Relaxed structures from a DFT study of these cases:
- MoO2Cl2 adsorbed on a full inhibitor layer of bis(dimethylamino)dimethylsilane (bound by SiMe2(NMe2)2 + H* → SiC4H12N* + C2H7N; 2.0 per nm²) on β-Si3N4(0001) with 6.0 OH and 6.0 NH per nm²
- the reaction O-H* + MoO2Cl2 → O-MoO2Cl* + HCl at a full inhibitor layer of bis(dimethylamino)dimethylsilane (bound by SiMe2(NMe2)2 + H* → SiC4H12N* + C2H7N; 2.0 per nm²) on β-Si3N4(0001) with 6.0 OH and 6.0 NH per nm²
- the reaction O-[C4H12NSi]* + MoO2Cl2 → O-MoOCl2(O[C4H12NSi])* at a full inhibitor layer of bis(dimethylamino)dimethylsilane (bound by SiMe2(NMe2)2 + H* → SiC4H12N* + C2H7N; 2.0 per nm²) on β-Si3N4(0001) with 6.0 OH and 6.0 NH per nm²
- MoO2Cl2 adsorbed on a full inhibitor layer of bis(dimethylamino)dimethylsilane (bound by SiMe2(NMe2)2 + H* → SiC4H12N* + C2H7N; 2.0 per nm²), less one molecule per cell, on β-Si3N4(0001) with 6.0 OH and 6.0 NH per nm²
- the reaction O-H* + MoO2Cl2 → O-MoO2Cl* + HCl at a full inhibitor layer of bis(dimethylamino)dimethylsilane (bound by SiMe2(NMe2)2 + H* → SiC4H12N* + C2H7N; 2.0 per nm²), less one molecule per cell, on β-Si3N4(0001) with 6.0 OH and 6.0 NH per nm²
- the reaction O-[C4H12NSi]* + MoO2Cl2 → O-MoOCl2(O[C4H12NSi])* at a full inhibitor layer of bis(dimethylamino)dimethylsilane (bound by SiMe2(NMe2)2 + H* → SiC4H12N* + C2H7N; 2.0 per nm²), less one molecule per cell, on β-Si3N4(0001) with 6.0 OH and 6.0 NH per nm²

They can include metastable forms and reference structures, such as a clean host or a free molecule. Learned potentials proposed many of the starting structures, and made any amorphous part.

A slab (C12Cl2H69MoN63O11Si48), relaxed in r2SCAN+rVV10 with the first 60 atoms held:
206
Lattice="13.1581 0 0 -6.5791 11.3953 0 0 0 30" pbc="T T F"
H 10.907 0.976 6
H 6.859 1.361 6
H 1.971 1.461 6
H 4.328 4.775 6
H 0.28 5.159 6
H 8.55 5.26 6
H -2.251 8.573 6
H 6.859 8.958 6
H 1.971 9.058 6
H 4.546 1.866 6.36
H -0.657 2.727 6.36
H 9.269 3.005 6.359
H -2.033 5.664 6.36
H 5.922 6.525 6.36
H 2.689 6.803 6.359
H 4.546 9.463 6.36
H -0.657 10.323 6.36
H -3.89 10.602 6.359
N 8.772 0 7.197
Si 10.487 0.212 7.197
Si 7.731 1.379 7.197
Si 1.52 2.207 7.197
N -0.203 2.392 7.197
N 4.609 2.426 7.197
N 8.752 2.779 7.197
N 2.193 3.798 7.197
Si 3.908 4.011 7.197
Si 1.152 5.177 7.197
Si 8.099 6.006 7.197
N -1.97 6.225 7.197
N 6.376 6.191 7.197
N 2.173 6.577 7.197
N -4.386 7.597 7.197
Si -2.672 7.809 7.197
Si 7.731 8.975 7.197
Si 1.52 9.804 7.197
N -0.203 9.989 7.197
N 4.609 10.023 7.197
N -4.406 10.375 7.197
N 4.386 0 8.649
N 10.985 1.02 8.649
N 1.97 1.372 8.649
N 6.783 1.406 8.649
Si 5.059 1.591 8.649
Si -1.152 2.42 8.649
Si 9.251 3.586 8.649
N -2.193 3.799 8.649
N 4.406 4.818 8.649
N 0.203 5.205 8.649
N 8.549 5.171 8.649
Si -1.52 5.389 8.649
Si 5.427 6.218 8.649
Si 2.672 7.384 8.649
N 4.386 7.597 8.649
N -2.173 8.617 8.649
N 1.97 8.969 8.649
N 6.782 9.003 8.649
Si 5.059 9.188 8.649
Si -1.152 10.017 8.649
Si -3.908 11.183 8.649
N 8.767 0 10.119
Si 10.489 0.198 10.1
Si 7.739 1.394 10.097
Si 1.508 2.21 10.093
N -0.219 2.388 10.097
N 4.616 2.41 10.104
N 8.764 2.793 10.096
N 2.192 3.799 10.113
Si 3.912 3.999 10.1
Si 1.161 5.188 10.095
Si 8.091 6.009 10.096
N -1.957 6.214 10.101
N 6.363 6.192 10.097
N 2.185 6.586 10.094
N -4.383 7.599 10.121
Si -2.665 7.8 10.113
Si 7.738 8.983 10.104
Si 1.503 9.806 10.093
N -0.224 9.989 10.096
N 4.62 10.008 10.102
N -4.392 10.385 10.098
N 1.971 1.383 11.535
N 6.801 1.44 11.55
N 0.22 5.22 11.544
N 8.559 5.188 11.539
N 1.959 8.973 11.533
N 10.969 1.004 11.553
Si 5.08 1.59 11.569
Si -1.162 2.396 11.56
Si 9.257 3.61 11.551
N 4.405 4.8 11.554
Si -1.498 5.38 11.56
Si 5.423 6.202 11.562
Si 2.669 7.4 11.552
N -2.173 8.597 11.586
N 6.805 9.012 11.561
Si 5.083 9.177 11.565
Si -1.161 10.001 11.561
Si -3.913 11.201 11.554
N 4.386 0 11.674
N -2.185 3.794 11.65
N 4.385 7.59 11.656
N -0.146 2.39 12.922
N 6.449 6.209 12.916
N -0.139 10.016 12.914
N 4.574 10.048 12.945
Si 10.479 0.212 13.012
Si 7.741 1.365 13.009
Si 1.534 2.217 12.994
N 4.583 2.453 12.991
N 8.778 2.735 12.954
Si 3.899 4.033 13.019
Si 1.145 5.134 13.006
Si 8.129 6.021 13.005
N -1.995 6.232 12.967
N 2.163 6.528 12.958
Si 7.72 8.942 13.039
Si 1.544 9.814 12.991
N -4.416 10.334 12.964
N 2.204 3.787 13.127
Si -2.656 7.802 13.057
N -4.362 7.6 13.164
N 2.193 11.394 13.157
H 4.084 1.833 13.629
H 9.548 2.668 13.617
H 2.948 6.436 13.6
H -3.648 10.283 13.626
H -2.4 5.614 13.669
H 4.31 9.427 13.703
H -0.541 10.498 13.706
H -0.589 2.736 13.764
H 5.981 6.443 13.782
H 6.015 2.047 14.126
H 1.849 7.995 14.134
H 1.812 0.423 14.171
H 8.407 4.234 14.235
O 10.959 1.05 14.316
O 2.035 1.363 14.304
O 6.764 1.446 14.314
O 4.345 4.939 14.289
O 8.6 5.182 14.328
O 2.016 8.945 14.299
O 0.237 5.067 14.356
H -0.569 5.601 14.371
O -2.138 8.556 14.422
O 6.822 8.932 14.402
H 6.325 9.726 14.673
H -0.684 11.235 15.505
H 0.386 9.857 15.726
O -2.103 5.528 15.81
H 3.664 9.507 15.814
H 1.859 5.842 15.934
H -0.127 7.155 15.872
Si -2.01 9.184 15.923
H -4.439 9.675 15.94
H -3.434 11.137 15.858
Si 11.084 0.838 15.951
Si 4.203 5.001 15.952
H 3.031 7.167 15.983
H -0.029 2.193 16.126
H 5.985 6.682 16.064
C -0.546 10.309 16.066
H -1.47 3.2 16.178
H 6.673 5.08 16.154
H 8.759 1.621 16.289
C -3.535 10.149 16.319
N 5.324 10.728 16.305
H 2.264 11.266 16.293
H 4.703 1.554 16.394
C 2.812 6.164 16.358
H 5.095 8.643 16.397
C -1.042 2.259 16.533
C 5.831 5.686 16.489
C 4.491 9.547 16.523
C 9.356 0.774 16.63
H 5.894 2.849 16.559
H 2.322 2.073 16.676
N 3.885 3.479 16.657
H 1.804 3.748 16.82
C 4.921 2.5 16.908
C -0.264 7.405 16.922
H 0.542 0.149 17.058
C 2.581 3.043 17.116
H -0.407 10.626 17.103
N -1.666 7.871 17.159
H 0.45 8.184 17.197
Mo -2.921 5.867 17.254
H 6.94 9.799 17.258
C 6.408 10.753 17.285
H 2.694 6.241 17.442
H -3.665 10.318 17.389
Cl 8.818 4.072 17.487
H -0.066 6.519 17.522
Cl 8.497 7.372 17.512
H 4.062 9.52 17.537
H -0.968 2.321 17.621
H 5.9 5.779 17.575
H 9.354 0.782 17.723
H 5.011 2.277 17.981
H 2.556 2.941 18.21
H 6.041 10.896 18.314
C -1.718 8.454 18.527
O -1.909 5.55 18.565
H -1.091 9.345 18.599
H -2.742 8.71 18.787
H -1.35 7.713 19.236

A slab (C12Cl2H69MoN63O11Si48), relaxed in r2SCAN+rVV10 with the first 60 atoms held:
206
Lattice="13.1581 0 0 -6.5791 11.3953 0 0 0 30" pbc="T T F"
H 10.907 0.976 6
H 6.859 1.361 6
H 1.971 1.461 6
H 4.328 4.775 6
H 0.28 5.159 6
H 8.55 5.26 6
H -2.251 8.573 6
H 6.859 8.958 6
H 1.971 9.058 6
H 4.546 1.866 6.36
H -0.657 2.727 6.36
H 9.269 3.005 6.359
H -2.033 5.664 6.36
H 5.922 6.525 6.36
H 2.689 6.803 6.359
H 4.546 9.463 6.36
H -0.657 10.323 6.36
H -3.89 10.602 6.359
N 8.772 0 7.197
Si 10.487 0.212 7.197
Si 7.731 1.379 7.197
Si 1.52 2.207 7.197
N -0.203 2.392 7.197
N 4.609 2.426 7.197
N 8.752 2.779 7.197
N 2.193 3.798 7.197
Si 3.908 4.011 7.197
Si 1.152 5.177 7.197
Si 8.099 6.006 7.197
N -1.97 6.225 7.197
N 6.376 6.191 7.197
N 2.173 6.577 7.197
N -4.386 7.597 7.197
Si -2.672 7.809 7.197
Si 7.731 8.975 7.197
Si 1.52 9.804 7.197
N -0.203 9.989 7.197
N 4.609 10.023 7.197
N -4.406 10.375 7.197
N 4.386 0 8.649
N 10.985 1.02 8.649
N 1.97 1.372 8.649
N 6.783 1.406 8.649
Si 5.059 1.591 8.649
Si -1.152 2.42 8.649
Si 9.251 3.586 8.649
N -2.193 3.799 8.649
N 4.406 4.818 8.649
N 0.203 5.205 8.649
N 8.549 5.171 8.649
Si -1.52 5.389 8.649
Si 5.427 6.218 8.649
Si 2.672 7.384 8.649
N 4.386 7.597 8.649
N -2.173 8.617 8.649
N 1.97 8.969 8.649
N 6.782 9.003 8.649
Si 5.059 9.188 8.649
Si -1.152 10.017 8.649
Si -3.908 11.183 8.649
N 8.771 0.002 10.118
Si 10.492 0.2 10.103
Si 7.741 1.392 10.095
Si 1.509 2.211 10.094
N -0.217 2.394 10.096
N 4.618 2.413 10.1
N 8.767 2.789 10.095
N 2.195 3.801 10.126
Si 3.915 4.001 10.112
Si 1.159 5.188 10.1
Si 8.084 6.006 10.094
N -1.958 6.21 10.105
N 6.356 6.188 10.1
N 2.188 6.586 10.096
N 8.769 7.596 10.121
Si -2.668 7.795 10.103
Si 7.737 8.986 10.099
Si 1.508 9.808 10.092
N -0.218 9.988 10.096
N 4.62 10.008 10.105
N -4.396 10.385 10.094
N 1.973 1.382 11.536
N 6.8 1.431 11.546
N 8.545 5.176 11.535
N 1.976 8.981 11.531
N 10.982 1.005 11.556
Si 5.082 1.577 11.553
Si -1.159 2.406 11.56
Si 9.251 3.602 11.553
N 4.413 4.792 11.584
N 0.223 5.22 11.554
Si -1.497 5.387 11.573
Si 5.422 6.202 11.569
Si 2.671 7.402 11.552
N -2.182 8.598 11.558
N 6.801 9.024 11.554
Si 5.081 9.187 11.573
Si -1.16 9.994 11.559
Si -3.91 11.196 11.551
N -2.191 3.799 11.662
N 4.389 7.596 11.672
N -2.192 11.388 11.654
N -0.133 2.419 12.914
N 6.446 6.212 12.925
N 2.173 6.52 12.949
N -0.134 10.005 12.911
Si 10.49 0.236 13.029
Si 7.728 1.341 13.014
Si 1.541 2.212 12.998
N 4.57 2.419 12.977
N 8.76 2.723 12.958
Si 1.149 5.135 13.021
Si 8.127 6.009 12.999
N -1.994 6.252 12.98
Si -2.67 7.825 13.032
Si 7.729 8.94 13.02
Si 1.543 9.817 12.989
N 4.584 10.055 12.983
N -4.399 10.323 12.96
Si 3.919 4.01 13.056
N 2.214 3.787 13.175
N -4.375 7.588 13.165
N 2.207 11.39 13.159
H 4.043 1.775 13.567
H 9.546 2.624 13.598
H 2.93 6.48 13.625
H -3.615 10.226 13.603
H -2.414 5.626 13.665
H 6.026 6.626 13.747
H 4.142 9.429 13.655
H -0.583 2.741 13.761
H -0.58 10.332 13.758
H 1.841 0.381 14.126
H 5.97 1.936 14.118
H 8.449 4.181 14.12
H 1.789 8.013 14.171
O 10.953 1.136 14.294
O 2.029 1.327 14.29
O 6.743 1.369 14.314
O 8.623 5.129 14.288
O -2.199 8.72 14.3
O 2.027 8.95 14.293
O 6.778 8.96 14.349
H 6.097 9.652 14.313
O 4.442 4.79 14.389
O 0.218 5.148 14.364
H -0.451 5.85 14.379
H 4.069 2.32 15.498
H 3.114 7.237 15.656
H 6.016 7.177 15.815
H 0.285 2.089 15.942
H -0.91 3.377 15.894
H 6.931 5.675 15.938
Si 11.136 1.169 15.952
Si 4.475 5.271 15.971
H 2.055 5.845 15.964
Si -2.002 8.706 15.954
H 0.325 9.612 15.964
H -0.876 10.902 15.976
H 2.635 3.153 16.129
H 6.312 3.191 16.053
H -3.542 6.402 16.14
H 3.126 10.18 16.139
H 9.242 2.726 16.247
H 4.453 9.019 16.231
H 8.664 1.064 16.274
C -0.687 2.4 16.331
C 6.043 6.195 16.298
C 2.99 6.328 16.251
H -4.461 8.649 16.304
H -3.857 10.298 16.278
C 3.603 2.729 16.392
H -2.321 5.153 16.356
C -0.646 9.905 16.368
N -1.592 7.128 16.493
N 5.018 11.023 16.537
C 9.478 1.717 16.602
C -3.635 9.285 16.629
C -2.643 6.145 16.7
C 4.054 9.948 16.662
H 6.685 9.793 16.872
N 4.478 3.76 16.996
H -0.028 5.812 16.987
H 0.404 7.521 17.03
H 0.415 0.123 17.066
H 3.452 1.908 17.095
C 5.869 3.234 17.053
C -0.391 6.811 17.25
C 6.258 10.733 17.234
H 2.912 6.645 17.29
H -0.581 2.55 17.409
H 6.145 6.374 17.37
H 5.862 2.225 17.46
H -0.545 10.002 17.452
H 9.473 1.745 17.694
H 6.484 3.87 17.689
H -3.634 9.313 17.722
H 3.812 9.734 17.714
H -2.912 6.052 17.763
O 2.135 4.419 18.291
H -0.572 6.819 18.335
H 6.101 10.636 18.317
O 4.534 5.634 19.007
Mo 3.575 4.246 19.155
Cl 4.411 2.12 19.597
Cl 2.835 4.427 21.312

A slab (C12Cl2H69MoN63O11Si48), relaxed in r2SCAN+rVV10 with the first 60 atoms held:
206
Lattice="13.1581 0 0 -6.5791 11.3953 0 0 0 30" pbc="T T F"
H 10.907 0.976 6
H 6.859 1.361 6
H 1.971 1.461 6
H 4.328 4.775 6
H 0.28 5.159 6
H 8.55 5.26 6
H -2.251 8.573 6
H 6.859 8.958 6
H 1.971 9.058 6
H 4.546 1.866 6.36
H -0.657 2.727 6.36
H 9.269 3.005 6.359
H -2.033 5.664 6.36
H 5.922 6.525 6.36
H 2.689 6.803 6.359
H 4.546 9.463 6.36
H -0.657 10.323 6.36
H -3.89 10.602 6.359
N 8.772 0 7.197
Si 10.487 0.212 7.197
Si 7.731 1.379 7.197
Si 1.52 2.207 7.197
N -0.203 2.392 7.197
N 4.609 2.426 7.197
N 8.752 2.779 7.197
N 2.193 3.798 7.197
Si 3.908 4.011 7.197
Si 1.152 5.177 7.197
Si 8.099 6.006 7.197
N -1.97 6.225 7.197
N 6.376 6.191 7.197
N 2.173 6.577 7.197
N -4.386 7.597 7.197
Si -2.672 7.809 7.197
Si 7.731 8.975 7.197
Si 1.52 9.804 7.197
N -0.203 9.989 7.197
N 4.609 10.023 7.197
N -4.406 10.375 7.197
N 4.386 0 8.649
N 10.985 1.02 8.649
N 1.97 1.372 8.649
N 6.783 1.406 8.649
Si 5.059 1.591 8.649
Si -1.152 2.42 8.649
Si 9.251 3.586 8.649
N -2.193 3.799 8.649
N 4.406 4.818 8.649
N 0.203 5.205 8.649
N 8.549 5.171 8.649
Si -1.52 5.389 8.649
Si 5.427 6.218 8.649
Si 2.672 7.384 8.649
N 4.386 7.597 8.649
N -2.173 8.617 8.649
N 1.97 8.969 8.649
N 6.782 9.003 8.649
Si 5.059 9.188 8.649
Si -1.152 10.017 8.649
Si -3.908 11.183 8.649
N 8.771 0.001 10.121
Si 10.491 0.199 10.104
Si 7.739 1.39 10.097
Si 1.509 2.211 10.093
N -0.218 2.394 10.098
N 4.62 2.413 10.105
N 8.765 2.789 10.096
N 2.194 3.801 10.12
Si 3.914 4 10.108
Si 1.16 5.189 10.094
Si 8.086 6.007 10.093
N -1.965 6.211 10.102
N 6.358 6.185 10.103
N 2.191 6.585 10.095
N 8.768 7.597 10.117
Si -2.67 7.798 10.102
Si 7.737 8.986 10.099
Si 1.51 9.807 10.093
N -0.217 9.989 10.097
N 4.618 10.006 10.106
N -4.395 10.385 10.095
N 1.978 1.382 11.532
N 6.8 1.425 11.55
N 0.215 5.228 11.54
N 8.551 5.178 11.532
N 1.986 8.979 11.53
N 10.981 1.002 11.557
Si 5.081 1.581 11.566
Si -1.159 2.401 11.565
Si 9.248 3.598 11.556
N 4.408 4.794 11.577
Si -1.506 5.388 11.569
Si 5.43 6.193 11.578
Si 2.677 7.4 11.551
N -2.181 8.603 11.555
N 6.798 9.02 11.552
Si 5.08 9.182 11.575
Si -1.155 9.996 11.564
Si -3.909 11.197 11.553
N -2.192 3.797 11.671
N 4.396 7.588 11.679
N -2.191 11.39 11.665
N -0.133 2.389 12.92
N 6.45 6.17 12.948
N -0.125 9.987 12.914
Si 10.495 0.232 13.034
Si 7.73 1.328 13.015
Si 1.543 2.209 12.993
N 4.581 2.437 12.992
N 8.751 2.72 12.961
Si 3.895 4.014 13.039
Si 1.14 5.136 13.001
Si 8.141 6.013 12.997
N -1.994 6.26 12.988
N 2.175 6.518 12.951
Si -2.674 7.841 13.032
Si 7.725 8.942 13.017
Si 1.554 9.807 12.997
N 4.592 10.049 12.991
N -4.413 10.332 12.961
N 2.195 3.788 13.139
N -4.376 7.596 13.148
N 2.214 11.383 13.157
H 4.068 1.802 13.605
H 9.539 2.62 13.6
H -2.494 5.641 13.63
H 2.958 6.442 13.595
H -3.631 10.241 13.607
H 4.126 9.43 13.655
H -0.585 2.7 13.77
H 6.023 6.591 13.765
H -0.584 10.254 13.774
H 8.539 4.213 14.146
H 1.839 7.994 14.138
H 1.893 0.425 14.194
H 5.991 1.904 14.175
H -0.589 5.77 14.154
O 10.961 1.143 14.29
O 6.757 1.321 14.328
O 2.089 1.375 14.298
O 0.162 5.164 14.306
O 8.727 5.163 14.269
O -2.216 8.754 14.292
O 2.052 8.935 14.291
O 6.773 8.927 14.347
H 6.042 9.564 14.277
O 4.325 4.84 14.378
H 6.521 3.858 15.107
H 3.578 7.461 15.597
H 4.547 2.419 15.845
Si 11.022 1.222 15.955
H 0.342 1.561 16.025
H 8.62 1.88 16.04
H -0.524 3.091 15.972
Si 4.048 5.102 15.992
H 6.865 5.337 16.025
H 5.292 7.252 15.966
Si -2.271 8.827 15.964
H -4.635 9.648 15.978
H -0.549 10.59 16.043
H -3.469 10.979 16.045
H 9.691 3.287 16.055
H 2.201 3.467 16.119
C 6.605 4.284 16.109
H 1.608 5.115 16.112
H 0.222 9.014 16.091
C 4.287 6.917 16.23
C -0.547 2.078 16.39
C 9.562 2.268 16.436
C -3.679 9.965 16.402
C 2.395 4.469 16.507
H -1.573 5.409 16.504
C -0.641 9.578 16.452
H 2.263 10.964 16.522
H 7.401 3.77 16.646
H -0.464 6.779 16.624
H 9.16 5.818 16.728
N -2.503 7.299 16.682
N 4.363 11.067 16.67
C 4.918 2.709 16.835
N 5.33 4.137 16.847
H 8.559 7.47 16.849
H 3.05 9.424 16.816
C -1.417 6.387 16.982
H 5.551 9.356 17.018
H 6.433 10.882 17
H 5.771 2.079 17.077
C 3.085 10.489 17.06
C -3.788 6.807 17.15
H 4.099 7.213 17.262
C 5.496 10.412 17.301
H -0.457 2.18 17.475
H 9.461 2.34 17.522
H -0.562 9.658 17.539
H -3.799 10.023 17.486
H 4.123 2.539 17.56
H 2.314 4.455 17.594
H -1.328 6.214 18.063
H 2.904 10.6 18.139
O 6.366 6.314 18.213
H -3.81 6.722 18.245
H 5.43 10.457 18.398
Mo 5.707 5.002 19.046
O 4.018 5.107 19.076
Cl 6.902 3.01 19.225
Cl 6.243 5.53 21.206

A slab (C12H69N63O9Si48), relaxed in r2SCAN+rVV10 with the first 60 atoms held:
201
Lattice="13.1581 0 0 -6.5791 11.3953 0 0 0 25" pbc="T T F"
H 10.907 0.976 6
H 6.859 1.361 6
H 1.971 1.461 6
H 4.328 4.775 6
H 0.28 5.159 6
H 8.55 5.26 6
H -2.251 8.573 6
H 6.859 8.958 6
H 1.971 9.058 6
H 4.546 1.866 6.36
H -0.657 2.727 6.36
H 9.269 3.005 6.359
H -2.033 5.664 6.36
H 5.922 6.525 6.36
H 2.689 6.803 6.359
H 4.546 9.463 6.36
H -0.657 10.323 6.36
H -3.89 10.602 6.359
N 8.772 0 7.197
Si 10.487 0.212 7.197
Si 7.731 1.379 7.197
Si 1.52 2.207 7.197
N -0.203 2.392 7.197
N 4.609 2.426 7.197
N 8.752 2.779 7.197
N 2.193 3.798 7.197
Si 3.908 4.011 7.197
Si 1.152 5.177 7.197
Si 8.099 6.006 7.197
N -1.97 6.225 7.197
N 6.376 6.191 7.197
N 2.173 6.577 7.197
N -4.386 7.597 7.197
Si -2.672 7.809 7.197
Si 7.731 8.975 7.197
Si 1.52 9.804 7.197
N -0.203 9.989 7.197
N 4.609 10.023 7.197
N -4.406 10.375 7.197
N 4.386 0 8.649
N 10.985 1.02 8.649
N 1.97 1.372 8.649
N 6.783 1.406 8.649
Si 5.059 1.591 8.649
Si -1.152 2.42 8.649
Si 9.251 3.586 8.649
N -2.193 3.799 8.649
N 4.406 4.818 8.649
N 0.203 5.205 8.649
N 8.549 5.171 8.649
Si -1.52 5.389 8.649
Si 5.427 6.218 8.649
Si 2.672 7.384 8.649
N 4.386 7.597 8.649
N -2.173 8.617 8.649
N 1.97 8.969 8.649
N 6.782 9.003 8.649
Si 5.059 9.188 8.649
Si -1.152 10.017 8.649
Si -3.908 11.183 8.649
N 8.771 0 10.118
Si 10.49 0.201 10.101
Si 7.738 1.389 10.102
Si 1.506 2.21 10.093
N -0.22 2.394 10.096
N 4.622 2.414 10.103
N 8.764 2.789 10.097
N 2.192 3.798 10.119
Si 3.911 3.999 10.101
Si 1.159 5.188 10.102
Si 8.085 6.008 10.093
N -1.957 6.212 10.103
N 6.359 6.192 10.096
N 2.185 6.588 10.097
N 8.771 7.597 10.119
Si -2.668 7.798 10.101
Si 7.738 8.986 10.102
Si 1.506 9.807 10.093
N -0.22 9.991 10.096
N 4.622 10.011 10.103
N -4.394 10.386 10.098
N 1.966 1.38 11.533
N 8.546 5.179 11.533
N 1.966 8.977 11.533
N 10.974 1.012 11.553
N 6.803 1.425 11.558
Si 5.082 1.59 11.57
Si -1.159 2.407 11.56
Si 9.25 3.604 11.555
N 4.395 4.81 11.553
N 0.224 5.224 11.558
Si -1.497 5.389 11.57
Si 5.42 6.206 11.56
Si 2.671 7.402 11.555
N -2.185 8.608 11.553
N 6.803 9.022 11.559
Si 5.082 9.187 11.57
Si -1.159 10.004 11.56
Si -3.908 11.201 11.555
N 4.387 0.001 11.665
N -2.192 3.8 11.665
N 4.387 7.598 11.665
N -0.133 2.417 12.914
N 6.446 6.216 12.914
N -0.133 10.014 12.914
Si 10.484 0.228 13.016
Si 7.72 1.351 13.031
Si 1.548 2.219 12.992
N 4.583 2.464 12.961
N 8.751 2.735 12.969
Si 3.905 4.027 13.016
Si 1.141 5.149 13.031
Si 8.127 6.017 12.992
N -1.996 6.263 12.961
N 2.172 6.534 12.969
Si -2.674 7.825 13.016
Si 7.72 8.947 13.031
Si 1.548 9.815 12.992
N 4.583 10.061 12.961
N -4.407 10.332 12.969
N 8.781 -0.001 13.157
N 2.202 3.797 13.157
N -4.377 7.596 13.156
H 9.539 2.634 13.608
H 2.96 6.433 13.608
H -3.619 10.231 13.608
H 4.245 1.839 13.687
H -0.572 2.792 13.745
H -2.334 5.638 13.687
H 6.007 6.59 13.746
H 4.246 9.436 13.687
H -0.572 10.388 13.746
H 1.864 0.391 14.111
H 8.443 4.189 14.111
H 1.863 7.987 14.111
O 10.957 1.111 14.3
O 2.029 1.339 14.29
O 4.378 4.909 14.3
O 8.608 5.138 14.29
O -2.201 8.707 14.3
O 2.028 8.936 14.291
O 6.806 1.337 14.386
O 0.227 5.135 14.386
O 6.806 8.933 14.387
H 6.252 2.113 14.569
H -0.327 5.912 14.569
H 6.254 9.711 14.572
Si 11.298 1.019 15.913
H 0.445 1.955 15.903
H 3.335 2.408 15.901
Si 4.718 4.817 15.913
H 7.023 5.754 15.901
H -3.243 6.206 15.9
Si -1.862 8.616 15.913
H 0.443 9.554 15.903
H 3.337 10.005 15.895
H -0.764 3.23 15.954
H 5.814 7.029 15.956
H -0.767 10.828 15.955
H 4.582 1.213 16.242
H -1.994 5.012 16.241
H 4.583 8.81 16.238
C -0.521 2.232 16.329
N 5.249 3.211 16.297
C 6.058 6.03 16.33
N -1.33 7.011 16.298
C -0.523 9.83 16.33
N 5.25 10.808 16.295
H 8.878 0.829 16.422
H 2.297 4.631 16.419
H -4.283 8.429 16.42
C 4.214 2.209 16.514
H 9.431 2.492 16.544
C -2.364 6.007 16.513
H 2.854 6.293 16.543
C 4.214 9.806 16.51
H -3.728 10.092 16.539
C 9.703 1.456 16.768
C 3.123 5.256 16.767
C -3.457 9.056 16.766
H 7.199 3.687 16.932
H 0.618 7.49 16.935
H -5.962 11.286 16.939
H 6.799 1.971 16.969
H 0.222 5.773 16.969
H 6.8 9.569 16.972
C 6.404 2.974 17.151
C -0.175 6.775 17.153
C 6.402 10.571 17.154
H -0.405 2.316 17.414
H 6.175 6.112 17.414
H -0.407 9.914 17.414
H 3.893 2.166 17.566
H -2.685 5.963 17.566
H 3.892 9.763 17.562
H 9.776 1.362 17.855
H 3.194 5.161 17.854
H -3.386 8.964 17.853
H 6.156 3.048 18.221
H -0.425 6.847 18.223
H 6.149 10.643 18.223
